Relaxed structures from a DFT study of Pt(acac)2 adsorbed on Si-terminated PtSi(011) (axes b < a < c)

They can include metastable forms and reference structures, such as a clean host or a free molecule. Learned potentials proposed many of the starting structures, and made any amorphous part.

A slab (C10H14O4Pt49Si48), relaxed in rev-vdW-DF2 with the first 48 atoms held:
125
Lattice="13.2958 0 0 -5.9615 11.8844 0 0 0 27.5" pbc="T T F"
Si 6.135 1.099 6
Si 12.101 1.52 6
Si 1.321 4.07 6
Si 7.286 4.491 6
Si -3.494 7.041 6
Si 2.472 7.462 6
Si 4.988 10.012 6
Si -2.342 10.433 6
Pt 3.877 0.831 6.859
Pt 8.06 2.352 6.859
Pt -0.938 3.802 6.859
Pt 3.245 5.323 6.859
Pt 7.544 6.773 6.859
Pt -1.569 8.294 6.859
Pt 2.729 9.744 6.859
Pt 6.912 11.265 6.859
Pt 10.164 0.376 7.21
Pt 1.167 1.826 7.21
Pt 5.35 3.347 7.21
Pt 9.648 4.797 7.21
Pt 0.535 6.318 7.21
Pt 4.834 7.768 7.21
Pt -4.279 9.289 7.21
Pt 0.019 10.739 7.21
Si 7.906 0.108 8.069
Si 10.422 2.658 8.069
Si 3.091 3.079 8.069
Si 5.607 5.629 8.069
Si -1.723 6.051 8.069
Si 0.793 8.601 8.069
Si 6.758 9.022 8.069
Si -4.021 11.572 8.069
Si 4.608 0.151 9.099
Si 7.124 2.701 9.099
Si -0.206 3.122 9.099
Si 2.31 5.672 9.099
Si 8.275 6.093 9.099
Si -2.505 8.643 9.099
Si 3.461 9.065 9.099
Si 5.977 11.615 9.099
Pt 0.567 0.984 9.958
Pt 4.866 2.433 9.958
Pt 9.049 3.955 9.958
Pt 0.051 5.405 9.958
Pt 4.234 6.926 9.958
Pt 8.533 8.376 9.958
Pt -0.58 9.897 9.958
Pt 3.719 11.347 9.958
Pt 6.957 0.466 10.264
Pt 11.176 1.969 10.264
Pt 2.126 3.447 10.27
Pt 6.361 4.929 10.28
Pt -2.676 6.41 10.264
Pt 1.553 7.911 10.265
Pt 5.8 9.377 10.262
Pt -3.266 10.876 10.264
Si 2.855 1.302 11.068
Si 8.945 1.638 11.125
Si -1.975 4.269 11.129
Si 4.12 4.632 11.11
Si 6.51 7.233 11.128
Si -0.674 7.569 11.121
Si 1.702 10.206 11.129
Si 7.776 10.572 11.079
Si -0.462 1.249 12.282
Si 5.579 1.625 12.263
Si 8.047 4.197 12.304
Si 0.706 4.62 12.29
Si 3.255 7.168 12.299
Si 9.226 7.551 12.273
Si -1.535 10.1 12.286
Si 4.371 10.568 12.288
Pt 0.927 6.921 13.047
Pt -3.885 9.865 13.004
Pt 0.421 11.331 13.049
Pt 3.606 0.406 13.137
Pt 10.521 0.993 13.054
Pt 1.525 2.422 13.058
Pt 5.723 3.927 13.087
Pt 10.02 5.393 13.062
Pt 5.213 8.381 13.072
Pt 7.844 1.905 13.216
Pt -1.249 3.409 13.218
Pt 3.019 4.889 13.199
Pt 7.242 6.378 13.247
Pt -1.771 7.822 13.207
Pt 2.443 9.337 13.216
Pt 6.677 10.855 13.181
Si 1.347 0.13 14.038
Si 3.769 2.705 14.03
Si 7.479 8.727 14.044
Si 9.775 3.147 14.211
Si -0.975 5.685 14.198
Si 4.963 6.106 14.22
Si 0.163 9.073 14.187
Si 2.68 11.629 14.198
H 6.295 2.084 15.876
H 9.18 6.756 15.884
H 0.753 4.224 16.101
H 4.901 9.125 16.121
C 3.638 2.581 16.2
C 7.553 8.917 16.198
H 4.223 3.494 16.371
H 2.383 4.895 16.406
H 7.002 7.987 16.386
H 4.785 10.884 16.444
C 4.372 1.371 16.503
C 2.233 2.745 16.535
C -4.329 8.807 16.486
C 6.774 10.099 16.537
Pt -4.09 11.724 16.522
O 3.849 0.218 16.629
H 6.298 0.447 16.61
C -3.728 7.45 16.648
H -2.636 7.504 16.569
O -3.537 9.797 16.619
C 5.854 1.448 16.662
O 1.408 1.788 16.744
C 1.67 4.117 16.706
C 5.299 9.954 16.725
O 7.251 11.263 16.761
H 6.093 1.909 17.635
H 9.29 7.047 17.638
H 1.381 4.258 17.761
H 5.091 9.75 17.79

A slab (C10H14O4Pt49Si48), relaxed in rev-vdW-DF2 with the first 48 atoms held:
125
Lattice="13.2958 0 0 -5.9615 11.8844 0 0 0 27.5" pbc="T T F"
Si 6.135 1.099 6
Si 12.101 1.52 6
Si 1.321 4.07 6
Si 7.286 4.491 6
Si -3.494 7.041 6
Si 2.472 7.462 6
Si 4.988 10.012 6
Si -2.342 10.433 6
Pt 3.877 0.831 6.859
Pt 8.06 2.352 6.859
Pt -0.938 3.802 6.859
Pt 3.245 5.323 6.859
Pt 7.544 6.773 6.859
Pt -1.569 8.294 6.859
Pt 2.729 9.744 6.859
Pt 6.912 11.265 6.859
Pt 10.164 0.376 7.21
Pt 1.167 1.826 7.21
Pt 5.35 3.347 7.21
Pt 9.648 4.797 7.21
Pt 0.535 6.318 7.21
Pt 4.834 7.768 7.21
Pt -4.279 9.289 7.21
Pt 0.019 10.739 7.21
Si 7.906 0.108 8.069
Si 10.422 2.658 8.069
Si 3.091 3.079 8.069
Si 5.607 5.629 8.069
Si -1.723 6.051 8.069
Si 0.793 8.601 8.069
Si 6.758 9.022 8.069
Si -4.021 11.572 8.069
Si 4.608 0.151 9.099
Si 7.124 2.701 9.099
Si -0.206 3.122 9.099
Si 2.31 5.672 9.099
Si 8.275 6.093 9.099
Si -2.505 8.643 9.099
Si 3.461 9.065 9.099
Si 5.977 11.615 9.099
Pt 0.567 0.984 9.958
Pt 4.866 2.433 9.958
Pt 9.049 3.955 9.958
Pt 0.051 5.405 9.958
Pt 4.234 6.926 9.958
Pt 8.533 8.376 9.958
Pt -0.58 9.897 9.958
Pt 3.719 11.347 9.958
Pt 2.129 3.425 10.245
Pt 6.95 0.468 10.261
Pt 11.18 1.971 10.266
Pt 6.369 4.946 10.255
Pt -2.675 6.414 10.267
Pt 1.546 7.915 10.256
Pt 5.802 9.379 10.284
Pt -3.267 10.875 10.259
Si 2.845 1.281 11.107
Si 8.951 1.631 11.121
Si -1.972 4.27 11.131
Si 4.098 4.648 11.068
Si 6.519 7.243 11.137
Si -0.689 7.585 11.117
Si 1.698 10.213 11.12
Si 7.798 10.551 11.13
Si -0.431 1.201 12.295
Si 5.588 1.615 12.264
Si 8.078 4.199 12.274
Si 0.696 4.612 12.289
Si 3.231 7.187 12.286
Si 9.201 7.6 12.287
Si -1.568 10.144 12.297
Si 4.396 10.536 12.301
Pt 5.737 3.957 12.945
Pt 10.547 0.974 13.04
Pt 0.883 6.939 13.011
Pt -3.883 9.912 13.048
Pt 1.545 2.409 13.062
Pt 10.031 5.409 13.052
Pt 5.199 8.325 13.133
Pt 0.406 11.338 13.073
Pt 3.595 0.457 13.235
Pt 7.86 1.905 13.208
Pt -1.229 3.385 13.213
Pt 2.978 4.912 13.168
Pt 7.268 6.382 13.23
Pt -1.8 7.851 13.2
Pt 2.429 9.344 13.199
Pt 6.684 10.783 13.213
Si 3.849 2.791 13.942
Si 1.289 0.153 14.176
Si 9.793 3.149 14.18
Si -0.995 5.691 14.159
Si 5.016 6.023 14.151
Si 7.519 8.666 14.19
Si 0.147 9.072 14.184
Si 2.691 11.639 14.174
O 4.06 3.162 15.674
H 4.887 0.636 15.927
Pt 3.642 5.284 15.861
O 3.023 7.164 16.14
H -0.295 2.276 16.516
H 3.237 9.795 16.456
C 3.697 2.255 16.657
O 1.661 4.492 16.78
C 4.723 1.202 16.863
H 1.65 9.171 16.911
H 5.686 1.677 17.116
C 1.452 3.314 17.123
C 3.266 7.806 17.241
C 2.706 9.2 17.219
C 2.504 2.313 17.29
C 0.041 2.87 17.386
H -0.619 3.739 17.49
H 4.428 0.503 17.655
O 4.462 5.087 17.886
H 2.281 1.487 17.967
H 2.799 9.692 18.194
H -0.022 2.218 18.268
C 3.963 7.373 18.374
C 4.518 6.103 18.645
H 4.072 8.118 19.16
H 6.295 5.64 19.736
C 5.246 5.89 19.951
H 4.808 5.029 20.476
H 5.211 6.772 20.601

A slab (C10H14O4Pt49Si48), relaxed in rev-vdW-DF2 with the first 48 atoms held:
125
Lattice="13.2958 0 0 -5.9615 11.8844 0 0 0 27.5" pbc="T T F"
Si 6.135 1.099 6
Si 12.101 1.52 6
Si 1.321 4.07 6
Si 7.286 4.491 6
Si -3.494 7.041 6
Si 2.472 7.462 6
Si 4.988 10.012 6
Si -2.342 10.433 6
Pt 3.877 0.831 6.859
Pt 8.06 2.352 6.859
Pt -0.938 3.802 6.859
Pt 3.245 5.323 6.859
Pt 7.544 6.773 6.859
Pt -1.569 8.294 6.859
Pt 2.729 9.744 6.859
Pt 6.912 11.265 6.859
Pt 10.164 0.376 7.21
Pt 1.167 1.826 7.21
Pt 5.35 3.347 7.21
Pt 9.648 4.797 7.21
Pt 0.535 6.318 7.21
Pt 4.834 7.768 7.21
Pt -4.279 9.289 7.21
Pt 0.019 10.739 7.21
Si 7.906 0.108 8.069
Si 10.422 2.658 8.069
Si 3.091 3.079 8.069
Si 5.607 5.629 8.069
Si -1.723 6.051 8.069
Si 0.793 8.601 8.069
Si 6.758 9.022 8.069
Si -4.021 11.572 8.069
Si 4.608 0.151 9.099
Si 7.124 2.701 9.099
Si -0.206 3.122 9.099
Si 2.31 5.672 9.099
Si 8.275 6.093 9.099
Si -2.505 8.643 9.099
Si 3.461 9.065 9.099
Si 5.977 11.615 9.099
Pt 0.567 0.984 9.958
Pt 4.866 2.433 9.958
Pt 9.049 3.955 9.958
Pt 0.051 5.405 9.958
Pt 4.234 6.926 9.958
Pt 8.533 8.376 9.958
Pt -0.58 9.897 9.958
Pt 3.719 11.347 9.958
Pt 6.943 0.47 10.276
Pt 11.174 1.969 10.262
Pt 2.135 3.446 10.265
Pt 6.36 4.942 10.268
Pt -2.68 6.41 10.26
Pt 1.553 7.903 10.271
Pt 5.803 9.387 10.264
Pt -3.275 10.883 10.262
Si 2.838 1.304 11.124
Si 8.941 1.638 11.123
Si -1.959 4.267 11.112
Si 4.129 4.606 11.128
Si 6.503 7.245 11.127
Si -0.693 7.59 11.075
Si 1.716 10.216 11.1
Si 7.787 10.556 11.124
Si -0.43 1.231 12.299
Si 5.524 1.646 12.295
Si 8.023 4.202 12.278
Si 0.724 4.603 12.296
Si 3.236 7.157 12.284
Si 9.165 7.599 12.288
Si -1.62 10.16 12.265
Si 4.387 10.576 12.287
Pt 10.004 5.411 13.03
Pt 5.201 8.379 13.042
Pt -3.926 9.904 13.048
Pt 10.543 0.993 13.051
Pt 1.55 2.429 13.057
Pt 5.715 3.953 13.054
Pt 0.903 6.904 13.067
Pt 0.372 11.322 13.076
Pt 3.571 0.438 13.212
Pt 7.818 1.89 13.202
Pt -1.233 3.414 13.218
Pt 3.026 4.874 13.213
Pt 7.226 6.372 13.215
Pt -1.809 7.858 13.158
Pt 2.45 9.346 13.18
Pt 6.68 10.82 13.209
Si 0.172 9.05 14.035
Si 9.768 3.143 14.097
Si -1.046 5.727 14.117
Si 1.286 0.174 14.185
Si 3.82 2.725 14.193
Si 4.955 6.123 14.193
Si 7.466 8.662 14.178
Si 2.668 11.64 14.192
H -1.591 11.03 15.86
H 3.129 7.431 16.142
H -0.214 1.593 16.15
C 0.188 9.008 16.163
H 7.804 4.788 16.308
H 0.655 9.992 16.301
H 2.827 9.184 16.367
C 1.083 7.914 16.523
C -1.228 9.01 16.494
Pt -1.197 6.082 16.633
H -3.009 10.19 16.572
C -1.923 10.323 16.638
O 0.719 6.713 16.737
O -1.932 7.969 16.666
C 2.542 8.179 16.702
O 10.186 5.565 16.799
O -0.466 4.246 16.918
C 9.8 4.342 16.945
H 7.995 3.152 17.018
C 10.65 3.225 17.048
C -1.243 3.217 17.052
C 8.311 4.2 17.087
C -0.506 1.922 17.167
H 10.162 2.258 17.165
H 12.171 1.134 17.614
H -1.665 10.762 17.618
H 0.421 2.057 17.74
H 2.792 8.056 17.77
H 8.006 4.609 18.064

A slab (C10H14O4Pt49Si48), relaxed in rev-vdW-DF2 with the first 48 atoms held:
125
Lattice="13.2958 0 0 -5.9615 11.8844 0 0 0 27.5" pbc="T T F"
Si 6.135 1.099 6
Si 12.101 1.52 6
Si 1.321 4.07 6
Si 7.286 4.491 6
Si -3.494 7.041 6
Si 2.472 7.462 6
Si 4.988 10.012 6
Si -2.342 10.433 6
Pt 3.877 0.831 6.859
Pt 8.06 2.352 6.859
Pt -0.938 3.802 6.859
Pt 3.245 5.323 6.859
Pt 7.544 6.773 6.859
Pt -1.569 8.294 6.859
Pt 2.729 9.744 6.859
Pt 6.912 11.265 6.859
Pt 10.164 0.376 7.21
Pt 1.167 1.826 7.21
Pt 5.35 3.347 7.21
Pt 9.648 4.797 7.21
Pt 0.535 6.318 7.21
Pt 4.834 7.768 7.21
Pt -4.279 9.289 7.21
Pt 0.019 10.739 7.21
Si 7.906 0.108 8.069
Si 10.422 2.658 8.069
Si 3.091 3.079 8.069
Si 5.607 5.629 8.069
Si -1.723 6.051 8.069
Si 0.793 8.601 8.069
Si 6.758 9.022 8.069
Si -4.021 11.572 8.069
Si 4.608 0.151 9.099
Si 7.124 2.701 9.099
Si -0.206 3.122 9.099
Si 2.31 5.672 9.099
Si 8.275 6.093 9.099
Si -2.505 8.643 9.099
Si 3.461 9.065 9.099
Si 5.977 11.615 9.099
Pt 0.567 0.984 9.958
Pt 4.866 2.433 9.958
Pt 9.049 3.955 9.958
Pt 0.051 5.405 9.958
Pt 4.234 6.926 9.958
Pt 8.533 8.376 9.958
Pt -0.58 9.897 9.958
Pt 3.719 11.347 9.958
Pt 5.806 9.369 10.249
Pt 6.945 0.48 10.273
Pt 11.171 1.965 10.271
Pt 2.135 3.447 10.272
Pt 6.365 4.933 10.261
Pt -2.679 6.407 10.258
Pt 1.548 7.906 10.257
Pt -3.265 10.874 10.264
Si 2.854 1.303 11.098
Si 8.939 1.651 11.122
Si -1.97 4.269 11.133
Si 4.137 4.611 11.123
Si 6.529 7.22 11.12
Si -0.686 7.573 11.117
Si 1.689 10.213 11.074
Si 7.771 10.579 11.09
Si -0.429 1.251 12.306
Si 5.586 1.657 12.265
Si 8.079 4.195 12.302
Si 0.723 4.597 12.298
Si 3.248 7.124 12.285
Si 9.217 7.565 12.287
Si -1.574 10.124 12.276
Si 4.383 10.532 12.26
Pt 5.774 3.963 13.046
Pt 0.909 6.905 13.019
Pt 5.222 8.36 13.017
Pt -3.934 9.891 13.019
Pt 10.528 0.943 13.085
Pt 1.571 2.401 13.059
Pt 10.039 5.401 13.068
Pt 2.413 9.297 13.137
Pt 0.404 11.334 13.071
Pt 3.643 0.427 13.159
Pt 7.865 1.903 13.237
Pt -1.24 3.386 13.214
Pt 3.031 4.847 13.205
Pt -1.793 7.838 13.202
Pt 6.687 10.872 13.21
Pt 7.26 6.394 13.263
Si 1.418 0.162 14.134
Si 3.879 2.714 14.129
Si 7.439 8.723 14.057
Si 0.122 9.084 14.137
Si 2.662 11.566 14.058
Si 9.794 3.151 14.197
Si -0.971 5.693 14.193
Si 4.966 6.09 14.188
O 7.395 9.18 15.814
H 9.385 7.401 15.91
C 1.326 0.048 16.106
Pt 6.007 10.737 16.15
C 2.788 11.019 16.102
H 2.698 7.591 16.245
O 4.54 9.35 16.2
C 3.314 9.644 16.269
H 1.714 11.067 16.328
O -0.021 0.261 16.441
C -4.612 9.373 16.384
H 3.184 1.108 16.538
H 1.732 2.149 16.462
H 1.351 8.75 16.518
C -4.067 10.594 16.497
H 7.868 1.657 16.581
C 9.477 0.243 16.701
C 2.409 8.54 16.72
O 10.738 0.305 16.77
C 2.113 1.169 16.782
C -3.99 8.08 16.78
H -3.056 10.614 16.914
C 8.706 1.4 17.248
H -2.98 8.24 17.178
H 9.36 2.271 17.377
H 8.688 7.568 17.535
H 2.55 8.426 17.811
H 1.987 1.08 17.873
H 8.281 1.113 18.225
